Relaxed structures: P63/mmc Nb2AlC(0001) on Pnma SrTa2O6(100)

10 cells of Nb2AlC(0001) on 2 of SrTa2O6(100), with [1-100] along [001]; the film is strained by +4.6% and −1.5% in the plane and −1.3% along its normal. The learned potential PET-MAD placed the film on the substrate, for up to three pairs of terminations. DFT then relaxed up to 6 Å on each side of the interface, with the rest of the substrate held and the rest of the film rigid, and the same atoms of each slab alone.

The interface (20 Al, 20 C, 40 Nb, 96 O, 16 Sr and 32 Ta atoms), relaxed in r2SCAN+rVV10:
224
Lattice="5.6083 0 0 0 15.2439 0 0 0 48" pbc="T T F"
O 3.246 0.171 6.632
O 3.256 3.652 6.636
O 3.246 7.793 6.632
O 3.256 11.274 6.636
Sr 4.843 1.908 7.025
Sr 4.843 9.53 7.025
O 1.987 5.719 8.079
O 1.987 13.341 8.079
Ta 2.438 3.85 8.225
Ta 2.435 7.589 8.223
Ta 2.438 11.472 8.225
Ta 2.435 15.211 8.223
O 0.524 0.361 8.605
O 2.75 1.909 8.589
O 0.526 3.454 8.604
O 0.524 7.983 8.605
O 2.75 9.531 8.589
O 0.526 11.076 8.604
O 3.594 4.256 9.698
O 3.592 7.184 9.697
O 3.594 11.878 9.698
O 3.592 14.806 9.697
Ta 5.375 0.01 10.362
Ta 5.375 3.795 10.362
O 0.252 5.718 10.355
Ta 5.375 7.631 10.362
Ta 5.375 11.416 10.362
O 0.252 13.34 10.355
O 4.867 1.907 10.533
O 4.867 9.529 10.533
Sr 2.585 5.718 11.562
Sr 2.585 13.34 11.562
O 1.221 0.266 11.661
O 1.223 3.549 11.66
O 1.221 7.888 11.661
O 1.223 11.17 11.66
O 4.384 4.075 12.197
O 4.384 7.357 12.197
O 4.384 11.697 12.197
O 4.384 14.98 12.197
Sr 3.018 1.905 12.367
Sr 3.018 9.527 12.367
O 0.789 5.716 13.361
O 0.789 13.338 13.361
O 5.426 1.905 13.548
Ta 0.212 3.841 13.5
Ta 0.212 7.592 13.5
O 5.426 9.527 13.548
Ta 0.212 11.463 13.5
Ta 0.212 15.214 13.5
O 2.023 0.383 14.273
O 2.023 3.428 14.273
O 2.023 8.005 14.273
O 2.023 11.05 14.273
O 4.827 4.194 15.093
O 4.827 7.239 15.093
O 4.827 11.816 15.093
O 4.827 14.861 15.093
O 2.621 5.716 15.818
O 2.621 13.338 15.818
Ta 3.016 0.03 15.866
Ta 3.016 3.781 15.866
Ta 3.016 7.652 15.866
Ta 3.016 11.403 15.866
O 3.594 1.905 16.005
O 3.594 9.527 16.005
Sr 0.214 5.716 16.999
Sr 0.214 13.338 16.999
O 1.58 0.264 17.169
O 1.58 3.547 17.169
O 1.58 7.886 17.169
O 1.58 11.169 17.169
O 4.028 4.075 17.7
O 4.028 7.357 17.7
O 4.028 11.697 17.7
O 4.028 14.98 17.7
Sr 5.394 1.905 17.869
Sr 5.394 9.527 17.869
O 2.015 5.716 18.863
O 2.015 13.338 18.863
Ta 2.592 3.841 19.002
Ta 2.592 7.592 19.002
Ta 2.592 11.463 19.002
Ta 2.592 15.214 19.002
O 2.987 1.905 19.051
O 2.987 9.527 19.051
O 0.781 0.383 19.775
O 0.781 3.428 19.775
O 0.781 8.005 19.775
O 0.781 11.05 19.775
O 3.586 4.194 20.595
O 3.586 7.239 20.595
O 3.586 11.816 20.595
O 3.586 14.861 20.595
O 0.183 5.716 21.32
O 0.183 13.338 21.32
Ta 5.396 0.03 21.368
Ta 5.396 3.781 21.368
Ta 5.396 7.652 21.368
Ta 5.396 11.403 21.368
O 4.819 1.905 21.507
O 4.819 9.527 21.507
Sr 2.59 5.716 22.501
Sr 2.59 13.338 22.501
O 1.224 0.264 22.671
O 1.224 3.547 22.671
O 1.224 7.886 22.671
O 1.224 11.169 22.671
O 4.366 11.686 23.149
O 4.342 4.028 23.186
O 4.37 7.368 23.154
O 4.339 15.032 23.18
Sr 3.05 1.902 23.412
Sr 3.015 9.528 23.4
O 0.702 5.736 24.334
O 0.699 13.319 24.317
Ta 0.213 3.851 24.481
Ta 0.204 7.639 24.48
O 5.444 9.529 24.455
Ta 0.2 11.418 24.474
Ta 0.216 15.204 24.478
O 0.109 1.91 24.553
O 1.993 7.914 25.351
O 1.985 11.167 25.352
O 1.603 3.928 25.872
O 4.519 4.16 25.906
O 4.62 11.673 25.947
O 4.535 14.874 25.893
O 1.579 15.129 25.871
O 4.628 7.399 25.952
O 3.182 1.857 26.152
Ta 3.12 3.524 27.049
Ta 3.115 0.148 27.076
Ta 2.97 7.735 27.088
Ta 2.968 11.349 27.089
Sr 0.332 13.352 27.125
Sr 0.301 5.682 27.157
O 3.585 9.55 27.54
O 3.025 13.267 27.512
O 3.118 5.89 27.634
O 1.146 7.897 27.759
O 1.15 11.143 27.757
O 1.69 0.317 28.556
O 1.739 3.628 28.557
Nb 0.934 7.978 29.73
Nb 3.653 9.578 29.711
Nb 0.936 11.182 29.733
Nb 3.642 6.493 29.822
Nb 3.623 12.682 29.783
Nb 3.552 0.497 29.878
Nb 0.842 1.967 29.888
Nb 3.576 3.436 29.89
Nb 0.874 4.915 30.049
Nb 0.852 14.25 30.03
C 5.522 9.586 30.879
C 2.734 8.058 31.023
C 2.732 11.115 31.013
C 5.493 12.618 31.043
C 5.459 0.465 31.106
C 2.602 1.969 31.146
C 5.466 3.465 31.122
C 2.731 5.015 31.119
C 5.504 6.553 31.061
C 2.718 14.164 31.101
Nb 4.577 8.094 32.227
Nb 1.753 9.589 32.209
Nb 4.566 11.092 32.217
Nb 4.533 1.963 32.301
Nb 4.548 5.036 32.303
Nb 1.768 6.578 32.301
Nb 1.763 12.604 32.293
Nb 4.537 14.138 32.288
Nb 1.733 0.435 32.354
Nb 1.732 3.496 32.361
Al 3.572 0.444 34.514
Al 0.768 1.969 34.514
Al 3.572 3.493 34.514
Al 0.768 5.018 34.514
Al 3.572 6.542 34.514
Al 0.768 8.066 34.514
Al 3.572 9.591 34.514
Al 0.768 11.115 34.514
Al 3.572 12.639 34.514
Al 0.768 14.164 34.514
Nb 1.726 0.442 36.722
Nb 4.53 1.966 36.722
Nb 1.726 3.49 36.722
Nb 4.53 5.015 36.722
Nb 1.726 6.539 36.722
Nb 4.53 8.063 36.722
Nb 1.726 9.588 36.722
Nb 4.53 11.112 36.722
Nb 1.726 12.637 36.722
Nb 4.53 14.161 36.722
C 5.471 0.441 37.951
C 2.667 1.965 37.951
C 5.471 3.489 37.951
C 2.667 5.014 37.951
C 5.471 6.538 37.951
C 2.667 8.063 37.951
C 5.471 9.587 37.951
C 2.667 11.111 37.951
C 5.471 12.636 37.951
C 2.667 14.16 37.951
Nb 3.608 0.44 39.171
Nb 0.804 1.964 39.171
Nb 3.608 3.488 39.171
Nb 0.804 5.013 39.171
Nb 3.608 6.537 39.171
Nb 0.804 8.062 39.171
Nb 3.608 9.586 39.171
Nb 0.804 11.11 39.171
Nb 3.608 12.635 39.171
Nb 0.804 14.159 39.171
Al 1.775 0.441 41.362
Al 4.58 1.966 41.362
Al 1.775 3.49 41.362
Al 4.58 5.014 41.362
Al 1.775 6.539 41.362
Al 4.58 8.063 41.362
Al 1.775 9.588 41.362
Al 4.58 11.112 41.362
Al 1.775 12.636 41.362
Al 4.58 14.161 41.362

The strained slab of P63/mmc Nb2AlC(0001) alone (20 Al, 20 C and 40 Nb atoms), relaxed in r2SCAN+rVV10:
80
Lattice="5.6083 0 0 0 15.2439 0 0 0 25.6" pbc="T T F"
Nb 3.713 0.487 7.043
Nb 0.909 2.012 7.043
Nb 3.713 3.536 7.043
Nb 0.909 5.06 7.043
Nb 3.713 6.585 7.043
Nb 0.909 8.109 7.043
Nb 3.713 9.633 7.043
Nb 0.909 11.158 7.043
Nb 3.713 12.682 7.043
Nb 0.909 14.207 7.043
C 5.571 0.487 8.196
C 2.767 2.012 8.196
C 5.571 3.536 8.196
C 2.767 5.061 8.196
C 5.571 6.585 8.196
C 2.767 8.109 8.196
C 5.571 9.634 8.196
C 2.767 11.158 8.196
C 5.571 12.682 8.196
C 2.767 14.207 8.196
Nb 1.826 0.487 9.442
Nb 4.63 2.012 9.442
Nb 1.826 3.536 9.442
Nb 4.63 5.061 9.442
Nb 1.826 6.585 9.442
Nb 4.63 8.109 9.442
Nb 1.826 9.634 9.442
Nb 4.63 11.158 9.442
Nb 1.826 12.682 9.442
Nb 4.63 14.207 9.442
Al 3.646 0.488 11.672
Al 0.842 2.012 11.672
Al 3.646 3.537 11.672
Al 0.842 5.061 11.672
Al 3.646 6.585 11.672
Al 0.842 8.11 11.672
Al 3.646 9.634 11.672
Al 0.842 11.159 11.672
Al 3.646 12.683 11.672
Al 0.842 14.207 11.672
Nb 1.8 0.485 13.88
Nb 4.604 2.009 13.88
Nb 1.8 3.534 13.88
Nb 4.604 5.058 13.88
Nb 1.8 6.583 13.88
Nb 4.604 8.107 13.88
Nb 1.8 9.631 13.88
Nb 4.604 11.156 13.88
Nb 1.8 12.68 13.88
Nb 4.604 14.204 13.88
C 5.545 0.484 15.109
C 2.741 2.009 15.109
C 5.545 3.533 15.109
C 2.741 5.057 15.109
C 5.545 6.582 15.109
C 2.741 8.106 15.109
C 5.545 9.63 15.109
C 2.741 11.155 15.109
C 5.545 12.679 15.109
C 2.741 14.204 15.109
Nb 3.682 0.483 16.329
Nb 0.878 2.007 16.329
Nb 3.682 3.532 16.329
Nb 0.878 5.056 16.329
Nb 3.682 6.581 16.329
Nb 0.878 8.105 16.329
Nb 3.682 9.629 16.329
Nb 0.878 11.154 16.329
Nb 3.682 12.678 16.329
Nb 0.878 14.203 16.329
Al 1.85 0.485 18.52
Al 4.654 2.009 18.52
Al 1.85 3.534 18.52
Al 4.654 5.058 18.52
Al 1.85 6.582 18.52
Al 4.654 8.107 18.52
Al 1.85 9.631 18.52
Al 4.654 11.155 18.52
Al 1.85 12.68 18.52
Al 4.654 14.204 18.52

The interface (20 Al, 20 C, 40 Nb, 96 O, 16 Sr and 32 Ta atoms), relaxed in r2SCAN+rVV10:
224
Lattice="5.6083 0 0 0 15.2439 0 0 0 48" pbc="T T F"
O 3.246 0.171 6.558
O 3.256 3.652 6.562
O 3.246 7.793 6.558
O 3.256 11.274 6.562
Sr 4.843 1.908 6.951
Sr 4.843 9.53 6.951
O 1.987 5.719 8.006
O 1.987 13.341 8.006
Ta 2.435 7.589 8.15
Ta 2.435 15.211 8.15
Ta 2.438 3.85 8.151
Ta 2.438 11.472 8.151
O 0.524 0.361 8.531
O 2.75 1.909 8.515
O 0.526 3.454 8.53
O 0.524 7.983 8.531
O 2.75 9.531 8.515
O 0.526 11.076 8.53
O 3.594 4.256 9.624
O 3.592 7.184 9.623
O 3.594 11.878 9.624
O 3.592 14.806 9.623
Ta 5.375 0.01 10.288
Ta 5.375 3.795 10.288
O 0.252 5.718 10.281
Ta 5.375 7.631 10.288
Ta 5.375 11.416 10.288
O 0.252 13.34 10.281
O 4.867 1.907 10.459
O 4.867 9.529 10.459
Sr 2.585 5.718 11.488
Sr 2.585 13.34 11.488
O 1.221 0.266 11.587
O 1.223 3.549 11.586
O 1.221 7.888 11.587
O 1.223 11.17 11.586
O 4.384 4.075 12.124
O 4.384 7.357 12.124
O 4.384 11.697 12.124
O 4.384 14.98 12.124
Sr 3.018 1.905 12.293
Sr 3.018 9.527 12.293
O 0.789 5.716 13.287
O 0.789 13.338 13.287
Ta 0.212 3.841 13.426
Ta 0.212 7.592 13.426
Ta 0.212 11.463 13.426
Ta 0.212 15.214 13.426
O 5.426 1.905 13.475
O 5.426 9.527 13.475
O 2.023 0.383 14.199
O 2.023 3.428 14.199
O 2.023 8.005 14.199
O 2.023 11.05 14.199
O 4.827 4.194 15.02
O 4.827 7.239 15.02
O 4.827 11.816 15.02
O 4.827 14.861 15.02
O 2.621 5.716 15.744
O 2.621 13.338 15.744
Ta 3.016 0.03 15.792
Ta 3.016 3.781 15.792
Ta 3.016 7.652 15.792
Ta 3.016 11.403 15.792
O 3.594 1.905 15.931
O 3.594 9.527 15.931
Sr 0.214 5.716 16.925
Sr 0.214 13.338 16.925
O 1.58 0.264 17.095
O 1.58 3.547 17.095
O 1.58 7.886 17.095
O 1.58 11.169 17.095
O 4.028 4.075 17.626
O 4.028 7.357 17.626
O 4.028 11.697 17.626
O 4.028 14.98 17.626
Sr 5.394 1.905 17.796
Sr 5.394 9.527 17.796
O 2.015 5.716 18.79
O 2.015 13.338 18.79
Ta 2.592 3.841 18.928
Ta 2.592 7.592 18.928
Ta 2.592 11.463 18.928
Ta 2.592 15.214 18.928
O 2.987 1.905 18.977
O 2.987 9.527 18.977
O 0.781 0.383 19.701
O 0.781 3.428 19.701
O 0.781 8.005 19.701
O 0.781 11.05 19.701
O 3.586 4.194 20.522
O 3.586 7.239 20.522
O 3.586 11.816 20.522
O 3.586 14.861 20.522
O 0.183 5.716 21.246
O 0.183 13.338 21.246
Ta 5.396 0.03 21.295
Ta 5.396 3.781 21.295
Ta 5.396 7.652 21.295
Ta 5.396 11.403 21.295
O 4.819 1.905 21.433
O 4.819 9.527 21.433
Sr 2.59 5.716 22.427
Sr 2.59 13.338 22.427
O 1.224 0.264 22.597
O 1.224 3.547 22.597
O 1.224 7.886 22.597
O 1.224 11.169 22.597
O 4.381 4.085 23.128
O 4.381 7.348 23.129
O 4.377 11.697 23.123
O 4.377 14.979 23.123
Sr 3.018 1.934 23.303
Sr 3.018 9.499 23.302
O 0.785 5.717 24.324
Ta 0.212 0.007 24.399
O 5.437 1.92 24.438
Ta 0.193 3.85 24.447
Ta 0.193 7.583 24.447
O 5.437 9.513 24.438
Ta 0.212 11.427 24.399
O 0.764 13.338 24.392
O 2.024 0.387 25.227
O 2.017 3.486 25.244
O 2.017 7.947 25.244
O 2.024 11.045 25.227
O 4.779 4.17 26.019
O 4.779 7.263 26.019
O 4.829 11.69 25.999
O 4.829 14.986 25.998
O 2.855 13.338 26.677
Ta 3.035 0.067 26.798
Ta 3.035 11.365 26.798
Ta 2.985 3.726 26.877
Ta 2.985 7.706 26.877
O 3.538 1.904 26.97
O 2.722 5.716 27.033
O 3.538 9.529 26.971
Sr 0.367 13.338 27.338
Sr 0.243 5.716 27.688
O 1.567 3.484 28.13
O 1.567 7.949 28.13
O 1.694 0.008 28.154
O 1.694 11.424 28.154
Al 4.505 0.801 29.843
Al 4.4 3.558 29.792
Al 4.4 7.874 29.793
Al 4.505 10.631 29.844
Al 1.603 3.059 29.87
Al 3.152 5.716 29.908
Al 1.603 8.373 29.87
Al 1.815 11.637 29.926
Al 4.297 13.337 29.931
Al 1.816 15.039 29.926
Nb 5.519 5.716 31.914
Nb 2.775 1.169 32.019
Nb 5.579 2.634 32.03
Nb 5.579 8.798 32.031
Nb 2.775 10.263 32.019
Nb 2.768 4.176 32.086
Nb 2.768 7.256 32.086
Nb 5.564 11.839 32.078
Nb 2.734 13.338 32.061
Nb 5.564 14.836 32.078
C 0.873 4.199 33.235
C 0.873 7.233 33.236
C 0.911 1.135 33.275
C 3.726 2.665 33.292
C 3.744 5.716 33.272
C 3.726 8.767 33.292
C 0.911 10.297 33.275
C 3.694 11.807 33.286
C 0.91 13.338 33.315
C 3.694 14.869 33.286
Nb 4.652 1.147 34.519
Nb 1.843 2.674 34.504
Nb 4.675 4.199 34.501
Nb 1.842 5.716 34.486
Nb 4.675 7.233 34.501
Nb 1.843 8.758 34.504
Nb 4.652 10.285 34.519
Nb 1.848 11.805 34.52
Nb 4.643 13.338 34.531
Nb 1.848 14.871 34.52
Al 2.836 1.143 36.713
Al 0.032 2.667 36.713
Al 2.836 4.191 36.713
Al 0.032 5.716 36.713
Al 2.836 7.24 36.713
Al 0.032 8.765 36.713
Al 2.836 10.289 36.713
Al 0.032 11.813 36.713
Al 2.836 13.338 36.713
Al 0.032 14.862 36.713
Nb 4.678 1.143 38.93
Nb 1.874 2.667 38.93
Nb 4.678 4.192 38.93
Nb 1.874 5.716 38.93
Nb 4.678 7.24 38.93
Nb 1.874 8.765 38.93
Nb 4.678 10.289 38.93
Nb 1.874 11.813 38.93
Nb 4.678 13.338 38.93
Nb 1.874 14.862 38.93
C 0.923 1.142 40.144
C 3.727 2.666 40.144
C 0.923 4.191 40.144
C 3.727 5.715 40.144
C 0.923 7.239 40.144
C 3.727 8.764 40.144
C 0.923 10.288 40.144
C 3.727 11.813 40.144
C 0.923 13.337 40.144
C 3.727 14.861 40.144
Nb 2.782 1.142 41.305
Nb 5.586 2.666 41.305
Nb 2.782 4.191 41.305
Nb 5.586 5.715 41.305
Nb 2.782 7.239 41.305
Nb 5.586 8.764 41.305
Nb 2.782 10.288 41.305
Nb 5.586 11.812 41.305
Nb 2.782 13.337 41.305
Nb 5.586 14.861 41.305

The strained slab of P63/mmc Nb2AlC(0001) alone (20 Al, 20 C and 40 Nb atoms), relaxed in r2SCAN+rVV10:
80
Lattice="5.6083 0 0 0 15.2439 0 0 0 25.6" pbc="T T F"
Al 4.594 1.141 7.083
Al 1.79 2.666 7.084
Al 4.594 4.19 7.084
Al 1.791 5.715 7.083
Al 4.596 7.238 7.084
Al 1.789 8.762 7.084
Al 4.592 10.288 7.084
Al 1.792 11.812 7.084
Al 4.593 13.336 7.084
Al 1.791 14.86 7.084
Nb 2.752 1.141 9.268
Nb 5.556 2.666 9.267
Nb 2.752 4.19 9.268
Nb 5.556 5.714 9.268
Nb 2.752 7.239 9.267
Nb 5.556 8.763 9.268
Nb 2.752 10.287 9.268
Nb 5.556 11.812 9.267
Nb 2.752 13.336 9.268
Nb 5.556 14.861 9.267
C 0.898 1.141 10.501
C 3.702 2.665 10.501
C 0.898 4.19 10.501
C 3.702 5.714 10.501
C 0.898 7.239 10.501
C 3.702 8.763 10.502
C 0.898 10.287 10.501
C 3.702 11.812 10.501
C 0.898 13.336 10.501
C 3.702 14.861 10.501
Nb 4.643 1.141 11.732
Nb 1.839 2.665 11.732
Nb 4.643 4.19 11.732
Nb 1.839 5.714 11.732
Nb 4.643 7.239 11.732
Nb 1.839 8.763 11.732
Nb 4.643 10.287 11.732
Nb 1.839 11.812 11.732
Nb 4.643 13.336 11.732
Nb 1.839 14.861 11.732
Al 2.811 1.14 13.931
Al 0.007 2.664 13.931
Al 2.811 4.189 13.931
Al 0.007 5.713 13.931
Al 2.811 7.237 13.931
Al 0.007 8.762 13.931
Al 2.811 10.286 13.931
Al 0.007 11.811 13.931
Al 2.811 13.335 13.931
Al 0.007 14.859 13.931
Nb 4.653 1.14 16.148
Nb 1.849 2.664 16.148
Nb 4.653 4.189 16.148
Nb 1.849 5.713 16.148
Nb 4.653 7.238 16.148
Nb 1.849 8.762 16.148
Nb 4.653 10.287 16.148
Nb 1.849 11.811 16.148
Nb 4.653 13.335 16.148
Nb 1.849 14.86 16.148
C 0.899 1.139 17.363
C 3.703 2.663 17.363
C 0.899 4.188 17.363
C 3.703 5.712 17.363
C 0.899 7.237 17.363
C 3.703 8.761 17.363
C 0.899 10.286 17.363
C 3.703 11.81 17.363
C 0.899 13.334 17.363
C 3.703 14.859 17.363
Nb 2.757 1.139 18.524
Nb 5.562 2.663 18.524
Nb 2.757 4.188 18.524
Nb 5.562 5.712 18.524
Nb 2.757 7.237 18.524
Nb 5.562 8.761 18.524
Nb 2.757 10.285 18.524
Nb 5.562 11.81 18.524
Nb 2.757 13.334 18.524
Nb 5.562 14.858 18.524
